Relaxed point defects in CsNa2AuS2 (Pnnm)

Each is one defect in a periodic cell, named by the atoms that it adds and removes. Nearby atoms may have rearranged, and its site needn't be the most stable one. Unless it was free, the lattice is the bulk crystal's, which may come from another functional.

Ca in place of one Na atom (Au8CaCs8Na15S16, charge +1), loosely relaxed in r2SCAN+rVV10:
48
Lattice="7.0413 0 9.5941 -7.0413 0 9.5941 7.0413 -10.4846 0" pbc="T T T"
Cs 3.512 -5.267 2.41
Na 3.272 -8.328 4.797
S 5.587 -7.017 4.817
Au 7.04 -5.231 4.811
S 1.445 -3.442 4.798
Na 3.775 -2.141 4.793
Cs 0.009 0 4.793
Cs 3.552 -5.138 7.132
Au 10.56 -10.481 7.186
S 2.047 -8.678 7.224
S 9.11 -8.698 7.189
Na 6.81 -7.378 7.183
Na -0.298 -7.346 7.176
Na 0.244 -3.141 7.204
Na 7.286 -3.103 7.186
S 4.972 -1.778 7.185
S -2.063 -1.747 7.207
Au 3.528 -10.467 7.251
Ca 3.32 -8.424 9.592
Na 10.315 -8.342 9.595
S -1.449 -7.037 9.591
S 5.563 -7.033 9.594
Au 0.026 -5.276 9.594
Au 7.033 -5.26 9.593
S 1.475 -3.494 9.595
S 8.473 -3.487 9.594
Na -3.249 -2.219 9.592
Na 3.763 -2.133 9.592
Cs 0.137 -0.077 9.596
Cs 6.922 -0.023 9.59
Au 3.531 -10.469 11.934
Au 10.561 -10.479 12.001
S 2.052 -8.681 11.963
S 9.11 -8.696 12.003
Na -0.295 -7.356 12.005
Na 6.814 -7.368 12.005
Na 0.246 -3.141 11.987
Na 7.286 -3.105 12.001
S -2.065 -1.753 11.976
S 4.974 -1.776 11.997
Cs 3.549 -5.137 12.055
Cs 7.045 -10.48 14.391
Na 3.271 -8.325 14.394
S 5.581 -7.012 14.366
Au 7.035 -5.228 14.375
S 1.445 -3.44 14.393
Na 3.778 -2.142 14.391
Cs 3.507 -5.266 16.778

Ca in place of one Na atom (Au8CaCs8Na15S16, charge -1), relaxed in r2SCAN+rVV10:
48
Lattice="7.0413 0 9.5941 -7.0413 0 9.5941 7.0413 -10.4846 0" pbc="T T T"
Na 6.707 -7.526 2.383
Cs 3.476 -5.286 2.494
S 1.435 -3.457 4.717
Na 3.667 -1.934 4.7
S 5.633 -7.125 4.833
Au 7.053 -5.309 4.819
Na 3.23 -8.352 4.862
Cs -0.033 -0.096 4.889
Cs 3.543 -5.12 6.944
S 1.879 -8.327 7.099
S 4.961 -1.726 7.142
Au 10.515 -10.452 7.191
S 9.04 -8.678 7.185
Na 0.274 -3.301 7.194
Na 7.214 -3.187 7.183
S -1.988 -2.012 7.16
Na 6.456 -7.763 7.368
Au 4.176 -10.446 8.599
Cs -6.728 -0.088 9.367
Ca 3.046 -8.044 9.472
Na 10.297 -8.379 9.579
S -1.57 -6.934 9.641
S 5.379 -6.694 9.612
Au 0.06 -5.312 9.639
Au 6.979 -5.064 9.605
S 1.628 -3.626 9.605
S 8.587 -3.436 9.557
Na -2.938 -2.539 9.647
Na 3.926 -2.225 9.588
Cs 0.281 -0.299 9.673
Au 3.655 -10.47 11.638
S 2.052 -8.736 11.92
Na 6.63 -7.508 11.873
Na 7.316 -3.015 11.934
Au 10.545 -10.431 11.996
S 9.084 -8.645 11.994
Na 0.247 -3.253 11.977
S 4.975 -1.711 12.023
S -1.952 -1.803 12.055
Cs 3.543 -5.102 12.165
Na 3.205 -8.401 14.323
S 5.501 -7.006 14.287
Au 6.983 -5.229 14.277
Cs 7.048 -10.412 14.424
S 1.403 -3.456 14.406
Na 3.753 -2.096 14.478
Cs 3.439 -5.253 16.721
Na 6.585 -7.239 16.759

Ca in place of one Na atom (Au8CaCs8Na15S16, atomic moments summing to 0.2 μB), loosely relaxed in r2SCAN+rVV10:
48
Lattice="7.0413 0 9.5941 -7.0413 0 9.5941 7.0413 -10.4846 0" pbc="T T T"
Cs 3.532 -5.232 2.4
Na 3.297 -8.422 4.793
S 5.574 -7.018 4.829
Au 7.044 -5.24 4.811
S 1.462 -3.45 4.782
Na 3.742 -2.047 4.804
Cs 0.001 -0.007 4.798
Cs 3.55 -5.149 7.122
Au 10.56 -10.483 7.196
S 2.045 -8.686 7.18
S 9.104 -8.699 7.184
Na 6.801 -7.377 7.203
Na -0.275 -7.35 7.181
Na 0.242 -3.151 7.191
Na 7.301 -3.097 7.178
S -2.062 -1.813 7.168
S 4.979 -1.78 7.205
Au -3.51 -0.014 7.249
Ca 3.284 -8.46 9.582
Na 10.319 -8.384 9.586
S -1.441 -7.053 9.601
S 5.543 -7.016 9.606
Au 0.036 -5.286 9.592
Au 7.03 -5.251 9.594
S 1.485 -3.498 9.586
S 8.492 -3.49 9.581
Na 3.752 -2.09 9.602
Na -3.299 -2.021 9.602
Cs 0.025 -0.083 9.597
Cs 6.995 -0.031 9.591
Au 3.541 -10.479 11.932
Au 10.56 -10.477 11.986
S 2.057 -8.664 11.991
S 9.101 -8.695 11.988
Na 6.799 -7.374 12.009
Na -0.274 -7.347 12.021
Na 0.243 -3.151 11.985
Na 7.3 -3.1 11.986
S -2.051 -1.793 12.034
S 4.982 -1.772 11.996
Cs 3.553 -5.154 12.059
Na 3.302 -8.409 14.382
S 5.576 -7.008 14.382
Au 7.035 -5.226 14.378
S 1.462 -3.457 14.385
Na 3.741 -2.052 14.389
Cs -0.004 -0.003 14.389
Cs 3.527 -5.232 16.787

Ca in place of one Na atom (Au8CaCs8Na15S16, charge +1), loosely relaxed in HSE06:
48
Lattice="7.0413 0 9.5941 -7.0413 0 9.5941 7.0413 -10.4846 0" pbc="T T T"
Na 6.718 -7.399 2.412
Cs 3.507 -5.26 2.41
Na 3.236 -8.289 4.806
S 5.576 -7.01 4.816
Au 7.038 -5.231 4.81
S 1.456 -3.452 4.799
Na 3.812 -2.179 4.79
Cs -0.002 -0.012 4.808
Cs 3.549 -5.117 7.119
Au 10.563 -10.479 7.184
S 9.105 -8.699 7.186
Na 6.775 -7.422 7.183
Na 0.278 -3.092 7.204
Na 7.324 -3.061 7.189
S 4.983 -1.772 7.185
S -2.059 -1.738 7.212
Au 3.53 -10.464 7.26
S 2.068 -8.667 7.262
Ca 3.309 -8.367 9.594
Na 10.279 -8.307 9.596
S -1.45 -7.041 9.59
S 5.536 -7.045 9.591
Au 0.029 -5.279 9.593
Au 7.001 -5.258 9.593
S 1.487 -3.503 9.597
S 8.478 -3.51 9.595
Na -3.22 -2.274 9.591
Na 3.802 -2.17 9.591
Cs 0.144 -0.082 9.596
Cs 6.888 -0.048 9.59
Au 3.531 -10.466 11.924
S 2.071 -8.668 11.927
Au 10.563 -10.478 12.004
S 9.105 -8.699 12.007
Na 6.778 -7.414 12.001
Na 0.28 -3.093 11.989
Na 7.325 -3.061 12.001
S 4.983 -1.77 11.996
S -2.059 -1.743 11.969
Cs 3.547 -5.117 12.066
Na 3.232 -8.288 14.386
S 5.571 -7.007 14.364
Au 7.033 -5.228 14.377
S 1.457 -3.452 14.394
Na 3.814 -2.18 14.392
Cs -0.006 -0.01 14.377
Na 6.717 -7.394 16.768
Cs 3.502 -5.26 16.778

Ca in place of one Na atom (Au8CaCs8Na15S16, atomic moments summing to 0.2 μB), loosely relaxed in HSE06:
48
Lattice="7.0413 0 9.5941 -7.0413 0 9.5941 7.0413 -10.4846 0" pbc="T T T"
Na 6.741 -7.4 2.429
Cs 3.533 -5.22 2.399
Na 0.297 -3.053 2.393
Na 3.272 -8.377 4.797
S 5.569 -7.01 4.826
Au 7.043 -5.243 4.81
S 1.467 -3.462 4.785
Na 3.768 -2.087 4.804
Cs -0.004 -0.014 4.813
Cs 3.55 -5.139 7.111
Au 10.564 -10.481 7.198
S 2.063 -8.674 7.2
S 9.1 -8.706 7.188
Na 6.763 -7.428 7.204
Na 0.273 -3.101 7.191
S -2.059 -1.807 7.16
S 4.988 -1.774 7.205
Au -3.506 -0.009 7.252
Ca 3.272 -8.433 9.583
Na 10.29 -8.334 9.589
S -1.435 -7.055 9.6
S 5.517 -7.017 9.602
Au 0.041 -5.292 9.592
Au 7.002 -5.246 9.594
S 1.489 -3.51 9.587
S 8.5 -3.51 9.586
Na 3.784 -2.14 9.598
Na -3.28 -2.036 9.601
Cs -0.003 -0.083 9.597
Cs 6.995 -0.049 9.591
Au 3.543 -10.476 11.93
Au 10.564 -10.475 11.988
S 2.076 -8.653 11.975
S 9.099 -8.7 11.99
Na 6.761 -7.426 12
Na 0.274 -3.101 11.986
S -2.048 -1.787 12.037
S 4.987 -1.767 11.991
Cs 3.552 -5.144 12.071
Na 3.272 -8.369 14.384
S 5.57 -7.002 14.376
Au 7.036 -5.229 14.377
S 1.466 -3.472 14.387
Na 3.766 -2.097 14.387
Cs -0.012 -0.014 14.376
Na 6.737 -7.401 16.769
Cs 3.529 -5.218 16.788
Na 0.299 -3.052 16.778

Ca in place of one Na atom (Au8CaCs8Na15S16, charge -1), relaxed in HSE06:
48
Lattice="7.0413 0 9.5941 -7.0413 0 9.5941 7.0413 -10.4846 0" pbc="T T T"
Na 0.305 -2.972 2.344
Na 6.679 -7.572 2.389
Cs 3.476 -5.286 2.488
S 1.446 -3.473 4.717
Na 3.697 -1.973 4.702
S 5.632 -7.121 4.838
Au 7.053 -5.31 4.821
Na 3.204 -8.322 4.87
Cs -0.043 -0.114 4.891
Cs 3.548 -5.128 6.944
S 1.869 -8.318 7.107
S -1.971 -2.009 7.148
S 4.965 -1.719 7.143
Au 10.517 -10.452 7.195
S 9.034 -8.69 7.19
Na 0.308 -3.266 7.193
Na 7.254 -3.135 7.184
Na 6.417 -7.82 7.373
Au 4.184 -10.443 8.564
Cs -6.724 -0.072 9.377
Ca 3.042 -8.048 9.464
Na 10.267 -8.33 9.582
S -1.565 -6.934 9.644
S 5.38 -6.692 9.611
Au 0.058 -5.311 9.646
Au 6.977 -5.059 9.605
S 1.626 -3.632 9.609
S 8.584 -3.432 9.565
Na -2.915 -2.556 9.632
Na 3.954 -2.273 9.587
Cs 0.241 -0.325 9.671
Au 3.652 -10.468 11.636
S 2.055 -8.732 11.915
Na 6.598 -7.55 11.875
Au 10.55 -10.425 11.994
S 9.079 -8.651 11.999
Na 0.277 -3.202 11.983
S 4.979 -1.701 12.016
S -1.955 -1.796 12.053
Cs 3.549 -5.098 12.158
Na 3.175 -8.366 14.324
S 5.49 -6.993 14.285
Au 6.982 -5.23 14.276
Cs 7.051 -10.41 14.428
S 1.411 -3.469 14.408
Na 3.78 -2.125 14.474
Cs 3.431 -5.226 16.728
Na 6.553 -7.274 16.756

Ga in place of one Na atom (Au8Cs8GaNa15S16, charge +2), relaxed in r2SCAN+rVV10:
48
Lattice="7.0413 0 9.5941 -7.0413 0 9.5941 7.0413 -10.4846 0" pbc="T T T"
Cs 3.481 -5.283 2.442
Na 6.775 -7.487 2.496
Na 3.685 -2.001 4.735
S 5.617 -7.072 4.831
Au 7.033 -5.249 4.793
S 1.384 -3.411 4.828
Na 3.266 -8.334 4.867
Cs -0.011 -0.041 4.919
Cs 3.677 -4.996 6.912
Na 7.203 -3.136 7.149
S 4.986 -1.649 7.124
Au 10.54 -10.388 7.166
S 9.092 -8.597 7.184
Na 6.675 -7.415 7.267
Na 0.227 -3.23 7.294
S -2.128 -1.753 7.28
Au 3.659 -10.33 7.451
S 2.268 -8.483 7.592
Na 10.45 -8.426 9.594
Ga 2.77 -7.509 9.594
S -1.175 -7.173 9.592
S 5.074 -7.109 9.589
Au 0.686 -5.794 9.592
Au 6.525 -5.276 9.593
S 1.734 -3.752 9.595
S 8.232 -3.748 9.594
Na -3.528 -2.189 9.592
Na 3.949 -2.164 9.594
Cs 7.098 -0.096 9.595
Cs 0.073 -0.03 9.592
S 2.266 -8.479 11.598
Au 3.657 -10.325 11.734
Na 6.672 -7.415 11.915
Na 0.222 -3.226 11.891
S -2.131 -1.748 11.903
Au 10.538 -10.386 12.022
S 9.089 -8.597 12.003
Na 7.203 -3.135 12.038
S 4.987 -1.646 12.063
Cs 3.678 -4.997 12.275
Na 3.269 -8.334 14.321
Cs -0.011 -0.041 14.269
S 5.62 -7.071 14.355
Au 7.036 -5.249 14.393
S 1.38 -3.41 14.358
Na 3.683 -2.004 14.45
Na 6.78 -7.489 16.689
Cs 3.483 -5.283 16.743

Ga in place of one Na atom (Au8Cs8GaNa15S16, charge +1, atomic moments summing to 0.6 μB), relaxed in r2SCAN+rVV10:
48
Lattice="7.0413 0 9.5941 -7.0413 0 9.5941 7.0413 -10.4846 0" pbc="T T T"
Cs 3.524 -5.298 2.422
S 5.623 -7.08 4.815
Au 7.042 -5.263 4.804
S 1.405 -3.435 4.81
Na 3.704 -2.038 4.759
Na 3.26 -8.335 4.889
Cs -0.001 -0.045 4.885
Cs 3.641 -5.02 7.033
Na -0.207 -7.433 7.14
S 5.009 -1.662 7.141
Au 10.561 -10.396 7.164
S 9.096 -8.623 7.17
Na 7.225 -3.153 7.177
Na 6.673 -7.437 7.267
Na 0.206 -3.222 7.266
S -2.129 -1.82 7.25
Au 3.625 -10.41 7.373
S 2.277 -8.549 7.556
Na 10.43 -8.388 9.594
Ga 2.669 -7.374 9.591
S 5.158 -7.159 9.592
S -1.251 -7.063 9.592
Au 0.62 -5.628 9.593
Au 6.616 -5.333 9.594
S 8.287 -3.746 9.595
S 1.603 -3.499 9.596
Na -3.494 -2.197 9.592
Na 3.88 -2.082 9.594
Cs -6.989 -0.041 9.594
Cs 0.009 -0.049 9.592
S 2.274 -8.543 11.628
Au 3.624 -10.403 11.808
Na 6.67 -7.437 11.919
Na 0.203 -3.216 11.922
S -2.132 -1.814 11.935
Au 10.558 -10.397 12.023
S 9.092 -8.623 12.014
Na -0.21 -7.432 12.046
Na 7.224 -3.152 12.011
S 5.008 -1.66 12.046
Cs 3.64 -5.02 12.157
Na 3.259 -8.333 14.293
Cs -0.001 -0.043 14.305
S 5.623 -7.079 14.372
Au 7.044 -5.263 14.382
S 1.4 -3.433 14.376
Na 3.703 -2.039 14.427
Cs 3.523 -5.297 16.764

Ga in place of one Na atom (Au20Cs20GaNa39S40), relaxed in r2SCAN+rVV10:
120
Lattice="7.0413 10.4846 -9.5941 7.0413 -10.4846 -9.5941 -7.0413 0 -14.3911" pbc="T T T"
Na 3.744 -2.063 -28.791
Cs 7.07 0.004 -28.847
Cs 3.599 -5.074 -26.42
S 5.023 -1.709 -26.418
Au 3.545 0.055 -26.406
S 2.057 1.811 -26.392
Na 6.801 3.128 -26.382
Cs 3.523 5.235 -26.397
Ga 2.476 -7.306 -23.986
Au 0.151 -5.273 -23.988
S 1.461 -3.36 -23.982
Na 3.809 -2.072 -24
Cs 0.003 -0.005 -23.979
Cs 7.075 0.028 -24.009
Na 3.269 2.141 -23.987
S 5.592 3.455 -23.981
S 1.444 7.003 -23.993
S 2.149 -8.685 -21.842
Na -0.202 -7.34 -21.585
Cs 3.597 -5.07 -21.555
Na 0.241 -3.12 -21.594
Na 7.278 -3.123 -21.58
S 5.007 -1.724 -21.578
Au 3.533 0.043 -21.578
Au 10.563 0.002 -21.604
S 2.058 1.811 -21.583
S 9.139 1.813 -21.61
Na -0.27 3.101 -21.592
Na 6.806 3.137 -21.576
Cs 3.523 5.242 -21.582
Na 0.221 7.328 -21.588
Na 3.26 -8.347 -19.326
S -1.423 -7.037 -19.203
S 5.588 -7.042 -19.183
Au 7.052 -5.264 -19.187
Au 0.023 -5.245 -19.198
S 8.494 -3.473 -19.181
S 1.456 -3.443 -19.185
Na -3.306 -2.109 -19.195
Na 3.757 -2.075 -19.179
Na 10.806 -2.148 -19.187
Cs -0.009 -0.01 -19.212
Cs 7.06 0.022 -19.185
Na 3.267 2.138 -19.18
Na 10.37 2.135 -19.211
S -1.466 3.451 -19.196
S 5.583 3.47 -19.184
Au -0.008 5.234 -19.181
Au 7.047 5.248 -19.184
S 1.447 7.02 -19.192
Na 3.75 8.377 -19.167
S 2.091 -8.669 -16.884
Na 6.793 -7.382 -16.792
Cs 3.54 -5.237 -16.796
Na 0.268 -3.096 -16.778
Na 7.286 -3.096 -16.786
S -2.081 -1.825 -16.805
S 4.971 -1.761 -16.783
S 12.011 -1.789 -16.792
Au 3.504 0.018 -16.783
Au 10.572 0.012 -16.809
S 2.035 1.794 -16.785
S 9.134 1.811 -16.814
Na -0.332 3.065 -16.766
Na 6.799 3.114 -16.793
Cs 3.511 5.223 -16.798
Na 0.25 7.37 -16.785
S 4.97 8.705 -16.757
Au -3.504 -0.02 -16.728
S -4.89 1.808 -16.544
Na 3.273 -8.33 -14.439
S 5.614 -7.04 -14.386
Au 0.013 -5.252 -14.386
Au 7.054 -5.244 -14.397
S 1.476 -3.477 -14.387
S 8.487 -3.442 -14.389
Na -3.276 -2.138 -14.371
Na 3.746 -2.096 -14.385
Cs -0.107 0.034 -14.382
Cs 7.037 0.01 -14.377
Na 3.243 2.125 -14.382
Na 10.307 2.165 -14.403
S -1.616 3.41 -14.393
S 5.566 3.45 -14.401
Au -0.132 5.19 -14.392
Au 7.029 5.228 -14.4
S 1.397 6.93 -14.386
S 8.493 7.005 -14.401
Na 3.69 8.332 -14.4
Na 6.839 -7.343 -12.005
Cs 3.565 -5.236 -11.974
Na 0.289 -3.086 -11.991
Na 7.27 -3.144 -11.972
S -2.063 -1.816 -11.952
S 4.969 -1.765 -11.992
Au -3.496 -0.019 -12.043
Au 3.497 0.01 -11.983
S 2.031 1.788 -11.974
Na -0.319 3.095 -12.024
Na 6.768 3.101 -12.002
Cs 3.49 5.206 -11.983
Na 7.251 7.31 -12.004
S 4.943 8.672 -12.013
S 5.663 -7.028 -9.599
S 1.474 -3.461 -9.588
Na 3.776 -2.111 -9.584
Cs 0.001 -0.008 -9.558
Na 3.244 2.114 -9.562
S 5.559 3.45 -9.598
Au 7.022 5.228 -9.596
Cs 7.055 10.423 -9.612
Cs 3.565 -5.226 -7.223
Na 0.242 -3.132 -7.199
S 4.973 -1.782 -7.19
Au -3.509 0.021 -7.218
Au 3.522 0.007 -7.163
Cs 3.513 5.235 -7.183
S 2.076 1.796 -7.111
Cs -0.007 -0.024 -4.771
Na 3.263 2.125 -4.672

Ga in place of one Na atom (Au8Cs8GaNa15S16, charge +2), relaxed in HSE06:
48
Lattice="7.0413 0 9.5941 -7.0413 0 9.5941 7.0413 -10.4846 0" pbc="T T T"
Cs 3.498 -5.298 2.413
Na 6.719 -7.547 2.471
Na 3.714 -2.031 4.735
Na 3.234 -8.261 4.846
S 5.62 -7.066 4.816
Au 0.002 -5.256 4.809
S 1.394 -3.424 4.834
Cs -0.023 -0.069 4.938
Cs 3.668 -4.982 6.918
Na 7.244 -3.095 7.144
S 4.994 -1.63 7.129
Au 10.543 -10.379 7.168
S 9.077 -8.611 7.187
Na 6.655 -7.451 7.25
Na 0.256 -3.192 7.306
S -2.129 -1.735 7.281
Au 3.657 -10.319 7.462
S 2.261 -8.473 7.61
Na 10.394 -8.365 9.594
Ga 2.848 -7.57 9.595
S -1.219 -7.183 9.591
S 5.103 -7.096 9.59
Au 0.598 -5.755 9.592
Au 6.531 -5.249 9.594
S 1.749 -3.776 9.595
S 8.23 -3.728 9.594
Na -3.488 -2.239 9.592
Na 3.981 -2.226 9.593
Cs 0.112 -0.071 9.593
Cs 7.055 -0.072 9.594
S 2.261 -8.47 11.58
Au 3.657 -10.316 11.725
Na 6.651 -7.454 11.932
Na 0.254 -3.193 11.883
S -2.131 -1.734 11.902
Au 10.542 -10.378 12.018
S 9.076 -8.611 12.002
Na 7.244 -3.094 12.045
S 4.995 -1.629 12.056
Cs 3.67 -4.982 12.269
Cs -0.023 -0.071 14.249
Na 3.235 -8.261 14.343
S 5.621 -7.066 14.368
Au 0.001 -5.256 14.378
S 1.392 -3.423 14.354
Na 3.712 -2.03 14.449
Na 6.721 -7.547 16.713
Cs 3.501 -5.297 16.772

Ga in place of one Na atom (Au8Cs8GaNa15S16, charge +1, atomic moments summing to 0.6 μB), loosely relaxed in HSE06:
48
Lattice="7.0413 0 9.5941 -7.0413 0 9.5941 7.0413 -10.4846 0" pbc="T T T"
Na 6.794 -7.479 2.435
Cs 3.524 -5.3 2.406
S 5.623 -7.079 4.803
Au 7.048 -5.27 4.796
S 1.415 -3.447 4.819
Na 3.735 -2.068 4.764
Na 3.224 -8.278 4.889
Cs -0.011 -0.066 4.891
Cs 3.622 -5.005 7.048
S 5.021 -1.645 7.142
Au 10.563 -10.387 7.162
S 9.091 -8.62 7.17
Na 7.268 -3.114 7.173
S -2.12 -1.804 7.246
Na 6.637 -7.482 7.261
Na 0.236 -3.179 7.272
Au 3.613 -10.412 7.382
S 2.27 -8.549 7.568
Na 10.398 -8.348 9.594
Ga 2.686 -7.394 9.591
S -1.261 -7.059 9.59
S 5.153 -7.143 9.591
Au 0.588 -5.604 9.593
Au 6.619 -5.329 9.594
S 8.292 -3.746 9.596
S 1.615 -3.506 9.597
Na -3.448 -2.254 9.592
Na 3.911 -2.124 9.593
Cs 0.022 -0.084 9.592
Cs -7.005 -0.027 9.594
S 2.269 -8.543 11.616
Au 3.611 -10.408 11.803
Na 6.634 -7.484 11.922
Na 0.235 -3.175 11.918
S -2.122 -1.8 11.938
Au 10.56 -10.387 12.025
S 9.087 -8.62 12.016
Na 7.267 -3.113 12.018
S 5.021 -1.643 12.044
Cs 3.621 -5.006 12.139
Na 3.224 -8.276 14.296
Cs -0.012 -0.065 14.299
S 5.623 -7.078 14.382
Au 7.05 -5.27 14.39
S 1.411 -3.445 14.371
Na 3.733 -2.068 14.421
Na 6.797 -7.479 16.749
Cs 3.525 -5.301 16.78

Ga in place of one Na atom (Au8Cs8GaNa15S16), loosely relaxed in HSE06:
48
Lattice="7.0413 0 9.5941 -7.0413 0 9.5941 7.0413 -10.4846 0" pbc="T T T"
Na 6.771 -7.446 2.416
Cs 3.553 -5.275 2.396
S 5.597 -7.059 4.801
Au 7.047 -5.271 4.802
S 1.452 -3.479 4.8
Na 3.773 -2.137 4.792
Cs 0.007 -0.029 4.808
Na 3.219 -8.303 4.887
Au 10.575 -10.451 7.168
S 9.103 -8.688 7.152
Na -0.267 -7.443 7.177
Na 6.714 -7.441 7.229
Cs 3.623 -5.098 7.157
Na 0.28 -3.094 7.219
Na 7.327 -3.097 7.203
S -2.077 -1.818 7.183
S 5.01 -1.73 7.178
Au -3.488 -0.01 7.261
S 2.136 -8.698 7.409
Cs 6.925 -10.445 9.59
Na 10.298 -8.333 9.594
Ga 2.48 -7.366 9.591
S -1.388 -7.056 9.592
S 5.445 -7.059 9.591
Au 0.2 -5.348 9.597
Au 6.947 -5.308 9.595
S 8.476 -3.577 9.596
S 1.475 -3.396 9.598
Na -3.285 -2.209 9.59
Na 3.81 -2.109 9.592
Cs -6.999 -0.058 9.593
S 2.137 -8.691 11.776
Au -3.486 -0.004 11.918
Au 10.573 -10.451 12.019
S 9.1 -8.689 12.033
Na 6.713 -7.442 11.955
Cs 3.622 -5.103 12.031
Na 0.279 -3.09 11.974
Na 7.326 -3.1 11.989
S -2.076 -1.811 11.996
S 5.012 -1.727 12.004
Na 3.219 -8.299 14.298
S 5.597 -7.055 14.385
Au 7.05 -5.269 14.386
S 1.447 -3.479 14.392
Na 3.769 -2.136 14.388
Cs 0.001 -0.023 14.38
Cs 3.55 -5.276 16.791

Y in place of one Na atom (Au8Cs8Na15S16Y, charge +2), loosely relaxed in r2SCAN+rVV10:
48
Lattice="7.0413 0 9.5941 -7.0413 0 9.5941 7.0413 -10.4846 0" pbc="T T T"
Na 6.602 -7.657 2.368
Cs 3.432 -5.262 2.404
Na 0.242 -3.052 2.462
S 5.666 -7.104 4.749
Na 3.663 -1.922 4.708
Na 3.256 -8.305 4.85
Au 0.039 -5.277 4.858
S 1.39 -3.406 4.87
Cs 0.006 -0.035 4.895
Cs 3.865 -4.953 6.662
S 9.061 -8.649 7.144
Na 7.282 -3.054 7.126
S 4.964 -1.69 7.149
Au 10.525 -10.422 7.166
Na 6.762 -7.342 7.177
Na 0.246 -3.325 7.335
S -2.061 -1.726 7.265
Au 3.625 -10.349 7.407
S 2.181 -8.526 7.411
Cs 6.931 -10.307 9.595
Na 10.177 -8.487 9.594
Y 2.837 -7.194 9.592
S -1.668 -7.101 9.592
S 5.447 -7.011 9.595
Au 0.112 -5.711 9.594
Au 6.869 -5.191 9.592
S 2.078 -4.51 9.596
S 8.365 -3.473 9.591
Na 3.888 -2.264 9.593
Na -3.402 -2.122 9.588
Cs 7.035 -0.082 9.588
Au 3.621 -10.351 11.78
S 2.181 -8.526 11.777
Na 0.246 -3.33 11.851
S -2.067 -1.731 11.915
Au 10.53 -10.418 12.021
S 9.063 -8.649 12.048
Na 6.765 -7.34 12.012
S 4.967 -1.688 12.036
Cs 3.877 -4.955 12.53
Na 3.251 -8.302 14.34
Au 0.043 -5.276 14.33
S 1.394 -3.405 14.314
Cs -0.001 -0.035 14.294
S 5.664 -7.107 14.437
Na 3.662 -1.917 14.476
Na 6.609 -7.645 16.815
Cs 3.435 -5.262 16.781

Y in place of one Na atom (Au8Cs8Na15S16Y), loosely relaxed in r2SCAN+rVV10:
48
Lattice="7.0413 0 9.5941 -7.0413 0 9.5941 7.0413 -10.4846 0" pbc="T T T"
Cs 0.183 -0.127 0.158
Na 6.544 -7.177 2.396
Cs 3.433 -5.256 2.538
Cs 7.051 -10.403 4.751
S 1.411 -3.44 4.814
Na 3.749 -2.108 4.799
S 5.519 -6.976 4.903
Au 6.998 -5.202 4.896
Na 3.278 -8.438 4.958
S 9.123 -8.648 7.147
Cs 3.561 -5.07 7.114
S -1.996 -1.777 7.115
Au 10.591 -10.419 7.183
Na 6.753 -7.423 7.244
Na 0.245 -3.162 7.211
Na 7.326 -3.049 7.226
S 5.021 -1.699 7.206
Na -0.329 -7.434 7.254
S 2.091 -8.655 7.415
Au -3.435 -0.007 7.581
S -1.625 -6.817 9.544
Au -0.013 -5.178 9.547
Na -2.853 -2.754 9.508
Cs 0.21 -0.144 9.547
Na 10.286 -8.331 9.609
S 5.482 -6.914 9.629
Au 7.029 -5.207 9.61
S 1.566 -3.501 9.591
S 8.554 -3.516 9.603
Na 3.837 -2.091 9.609
Y 3.186 -8.202 9.782
Au -3.021 -0.177 10.653
Au 10.602 -10.441 12.026
S 1.89 -8.201 11.992
Na 6.773 -7.446 11.978
Na 0.237 -3.248 11.988
Na 7.292 -3.142 12.009
S 5.008 -1.745 12.031
S 9.139 -8.671 12.068
S -2.075 -2.005 12.05
Cs 3.576 -5.028 12.184
Na 3.26 -8.356 14.268
Cs -0.048 -0.063 14.287
S 5.636 -7.095 14.39
Au 7.05 -5.274 14.392
S 1.428 -3.421 14.425
Na 3.692 -1.982 14.435
Cs 3.455 -5.297 16.622

Y in place of one Na atom (Au8Cs8Na15S16Y, charge +1, atomic moments summing to 0.5 μB), loosely relaxed in r2SCAN+rVV10:
48
Lattice="7.0413 0 9.5941 -7.0413 0 9.5941 7.0413 -10.4846 0" pbc="T T T"
Cs 3.528 -5.252 2.418
Na 3.291 -8.375 4.809
S 5.586 -7.03 4.823
Au 7.04 -5.241 4.817
S 1.438 -3.444 4.794
Na 3.741 -2.094 4.806
Cs 0.01 -0.019 4.799
Cs 3.565 -5.087 7.106
Au 10.563 -10.475 7.188
S 9.108 -8.696 7.177
Na 6.807 -7.4 7.177
Na -0.295 -7.334 7.177
Na 0.233 -3.169 7.208
Na 7.292 -3.1 7.182
S -2.067 -1.796 7.165
S 4.979 -1.768 7.195
Au 3.573 -10.47 7.337
S 2.078 -8.652 7.269
Y 3.266 -8.339 9.589
Na 10.301 -8.347 9.594
S -1.435 -7.062 9.596
S 5.536 -7.057 9.593
Au 0.059 -5.308 9.593
Au 7.016 -5.282 9.592
S 1.486 -3.504 9.592
S 8.467 -3.53 9.592
Na -3.285 -2.114 9.595
Na 3.743 -2.1 9.594
Cs 0.082 -0.111 9.597
Cs 6.914 -0.039 9.594
Au 3.582 -10.462 11.842
S 2.09 -8.641 11.914
Au 10.562 -10.472 11.999
S 9.106 -8.694 12.012
Na 6.806 -7.396 12.012
Na -0.288 -7.334 12.012
Na 0.233 -3.17 11.979
Na 7.292 -3.1 12
S -2.067 -1.795 12.025
S 4.98 -1.765 11.994
Cs 3.568 -5.088 12.074
Na 3.289 -8.369 14.379
S 5.583 -7.024 14.365
Au 7.033 -5.234 14.371
S 1.442 -3.449 14.392
Na 3.742 -2.098 14.381
Cs 0.004 -0.018 14.386
Cs 3.525 -5.252 16.772
